Relaxed structures: P-6m2 NbN(10-10) on P63/mmc VP(10-10)

9 cells of NbN(10-10) on 4 of VP(10-10), with [1-210] along [2-42-3]; the film is strained by +2.5% and −0.4% in the plane and −0.4% along its normal. The learned potential PET-MAD placed the film on the substrate, for up to three pairs of terminations. DFT then relaxed up to 6 Å on each side of the interface, with the rest of the substrate held and the rest of the film rigid, and the same atoms of each slab alone.

The interface (45 N, 45 Nb, 40 P and 40 V atoms), relaxed in r2SCAN+rVV10:
170
Lattice="6.2745 6.1953 0 -6.2745 6.1953 0 0 0 38.4" pbc="T T F"
P 1.565 1.548 6.746
P -1.572 7.743 6.746
P 1.565 7.744 6.746
P 4.703 7.743 6.746
V -0.005 0.105 7.812
V -0.004 2.99 7.813
V -3.142 6.3 7.812
V -0.005 6.3 7.812
V 3.133 6.3 7.812
V -3.141 9.186 7.813
V -0.004 9.186 7.813
V 3.134 9.186 7.813
P -1.571 4.646 8.493
P 1.567 4.646 8.493
P 4.704 4.646 8.493
P 1.567 10.842 8.493
P 0 1.548 9.577
P -3.137 7.743 9.577
P 0 7.743 9.577
P 3.138 7.743 9.577
V -1.57 3.119 10.41
V 1.567 3.119 10.41
V -4.708 6.171 10.409
V -1.571 6.171 10.409
V 1.566 6.171 10.409
V 4.704 6.171 10.409
V -1.57 9.315 10.41
V 1.567 9.315 10.41
P -3.138 4.646 11.312
P -0.001 4.646 11.312
P 3.137 4.646 11.312
P -0.001 10.842 11.312
P -1.569 1.549 12.205
P 1.569 1.549 12.205
P -1.569 7.744 12.205
P 1.569 7.744 12.205
V 0 0 13.111
V -3.137 3.098 13.111
V 0 3.098 13.111
V 3.137 3.098 13.111
V -3.137 6.195 13.111
V 0 6.195 13.111
V 3.137 6.195 13.111
V 0 9.293 13.111
P -4.706 4.646 14.016
P -1.569 4.646 14.016
P 1.569 4.646 14.016
P 4.706 4.646 14.016
P 0.005 1.502 14.919
P -3.141 7.697 14.92
P 0.004 7.79 14.92
P 3.132 7.792 14.919
V 1.567 3.021 15.802
V -1.551 3.092 15.833
V -1.553 6.2 15.834
V 4.689 6.203 15.833
V 1.568 6.272 15.802
V -1.584 9.287 15.834
V -4.705 6.13 15.859
V 1.566 9.358 15.859
P 0.032 4.646 16.634
P 3.105 4.647 16.625
P -3.069 4.645 16.819
P -0.071 10.843 16.82
P -1.567 1.551 17.659
P -4.709 7.529 17.747
P -1.567 7.742 17.655
P 1.567 7.959 17.746
V 0.136 3.026 18.293
V 3 3.026 18.281
V 0.14 6.267 18.295
V 3.003 6.266 18.279
V -2.911 3.104 18.843
V -2.912 6.183 18.833
V 6.041 6.188 18.841
V -0.232 9.306 18.833
P 1.574 4.646 19.108
P -1.114 4.648 19.342
P 4.241 4.645 19.341
P 1.564 10.842 19.333
N -0.486 0.493 20.805
N -2.675 6.688 20.806
N -0.477 8.801 20.806
N 3.608 8.8 20.804
N 1.57 2.547 20.916
N 1.544 6.746 20.916
N 3.728 4.639 20.986
N -0.605 4.654 20.987
N 1.562 10.842 21.032
Nb -0.514 2.551 21.549
Nb -0.519 6.744 21.549
Nb 3.635 6.742 21.548
Nb -2.634 8.745 21.548
Nb -2.643 4.649 21.639
Nb 1.561 4.647 21.604
Nb -4.717 6.751 21.58
Nb 1.564 8.737 21.58
Nb -0.509 10.84 21.639
N 0.505 1.554 23.275
N -1.585 3.605 23.288
N 2.616 3.607 23.283
N -3.666 5.687 23.301
N 0.505 5.686 23.285
N 4.706 5.688 23.287
N -1.577 7.744 23.253
N 2.617 7.739 23.275
N 0.513 9.802 23.302
Nb 0.51 3.612 24.127
Nb -1.576 5.683 24.129
Nb 2.611 5.681 24.126
Nb -3.665 7.749 24.128
Nb 0.512 7.739 24.129
Nb 4.698 7.744 24.12
Nb -1.578 9.805 24.129
Nb 2.604 9.806 24.142
Nb 0.517 11.877 24.142
N 1.561 2.582 25.822
N -0.53 4.647 25.822
N 3.653 4.647 25.822
N -2.622 6.712 25.822
N 1.561 6.712 25.822
N 5.745 6.712 25.822
N -0.53 8.777 25.822
N 3.653 8.777 25.822
N 1.561 10.842 25.822
Nb -0.533 2.581 26.669
Nb -2.624 4.646 26.669
Nb 1.559 4.646 26.669
Nb -4.716 6.711 26.669
Nb -0.533 6.711 26.669
Nb 3.65 6.711 26.669
Nb -2.624 8.776 26.669
Nb 1.559 8.776 26.669
Nb -0.533 10.841 26.669
N 0.512 1.548 28.362
N -1.58 3.614 28.362
N 2.603 3.614 28.362
N -3.671 5.679 28.362
N 0.512 5.679 28.362
N 4.695 5.679 28.362
N -1.58 7.744 28.362
N 2.603 7.744 28.362
N 0.512 9.809 28.362
Nb 0.513 3.612 29.219
Nb -1.579 5.677 29.219
Nb 2.604 5.677 29.219
Nb -3.67 7.742 29.219
Nb 0.513 7.742 29.219
Nb 4.696 7.742 29.219
Nb -1.579 9.807 29.219
Nb 2.604 9.807 29.219
Nb 0.513 11.873 29.219
N 1.559 2.58 30.905
N -0.532 4.645 30.905
N 3.651 4.646 30.905
N -2.624 6.711 30.905
N 1.559 6.711 30.905
N 5.742 6.711 30.905
N -0.532 8.776 30.905
N 3.651 8.776 30.905
N 1.559 10.841 30.905
Nb -0.532 2.584 31.721
Nb -2.624 4.649 31.721
Nb 1.559 4.649 31.721
Nb -4.715 6.714 31.721
Nb -0.532 6.714 31.721
Nb 3.651 6.714 31.721
Nb -2.624 8.779 31.721
Nb 1.559 8.779 31.721
Nb -0.532 10.844 31.721

The strained slab of P-6m2 NbN(10-10) alone (45 N and 45 Nb atoms), relaxed in r2SCAN+rVV10:
90
Lattice="6.2745 6.1953 0 -6.2745 6.1953 0 0 0 24" pbc="T T F"
N 1.509 2.586 6.617
N -0.583 4.651 6.618
N 3.6 4.651 6.618
N -2.675 6.716 6.618
N 1.509 6.716 6.617
N 5.691 6.716 6.618
N -0.583 8.781 6.618
N 3.6 8.781 6.618
N 1.508 10.846 6.618
Nb -0.583 2.586 7.202
Nb -2.675 4.652 7.202
Nb 1.508 4.652 7.202
Nb -4.766 6.717 7.202
Nb -0.583 6.717 7.202
Nb 3.6 6.717 7.202
Nb -2.675 8.782 7.202
Nb 1.508 8.782 7.202
Nb -0.583 10.847 7.202
N 0.463 1.553 8.968
N -1.628 3.618 8.968
N 2.555 3.619 8.968
N -3.72 5.684 8.968
N 0.463 5.684 8.968
N 4.646 5.684 8.968
N -1.628 7.749 8.968
N 2.555 7.749 8.968
N 0.463 9.814 8.968
Nb 0.463 3.619 9.804
Nb -1.629 5.684 9.805
Nb 2.554 5.684 9.805
Nb -3.72 7.749 9.804
Nb 0.463 7.749 9.805
Nb 4.646 7.749 9.804
Nb -1.629 9.814 9.804
Nb 2.554 9.814 9.804
Nb 0.463 11.879 9.804
N 1.51 2.586 11.512
N -0.582 4.652 11.512
N 3.601 4.652 11.512
N -2.673 6.717 11.512
N 1.51 6.717 11.512
N 5.693 6.717 11.512
N -0.582 8.782 11.512
N 3.601 8.782 11.512
N 1.51 10.847 11.512
Nb -0.585 2.585 12.359
Nb -2.676 4.65 12.359
Nb 1.507 4.65 12.359
Nb -4.768 6.715 12.359
Nb -0.585 6.715 12.359
Nb 3.598 6.715 12.359
Nb -2.676 8.78 12.359
Nb 1.507 8.78 12.359
Nb -0.585 10.845 12.359
N 0.46 1.553 14.052
N -1.631 3.618 14.052
N 2.552 3.618 14.052
N -3.723 5.683 14.052
N 0.46 5.683 14.052
N 4.643 5.683 14.052
N -1.631 7.748 14.052
N 2.552 7.748 14.052
N 0.46 9.813 14.052
Nb 0.461 3.617 14.909
Nb -1.63 5.682 14.909
Nb 2.553 5.682 14.909
Nb -3.722 7.747 14.909
Nb 0.461 7.747 14.909
Nb 4.644 7.747 14.909
Nb -1.63 9.812 14.909
Nb 2.553 9.812 14.909
Nb 0.461 11.877 14.909
N 1.507 2.585 16.594
N -0.584 4.65 16.594
N 3.599 4.65 16.594
N -2.676 6.715 16.594
N 1.507 6.715 16.594
N 5.69 6.715 16.594
N -0.584 8.78 16.594
N 3.599 8.78 16.594
N 1.507 10.845 16.594
Nb -0.584 2.588 17.411
Nb -2.675 4.653 17.411
Nb 1.508 4.653 17.411
Nb -4.767 6.718 17.411
Nb -0.584 6.718 17.411
Nb 3.599 6.718 17.411
Nb -2.675 8.783 17.411
Nb 1.508 8.783 17.411
Nb -0.584 10.848 17.411
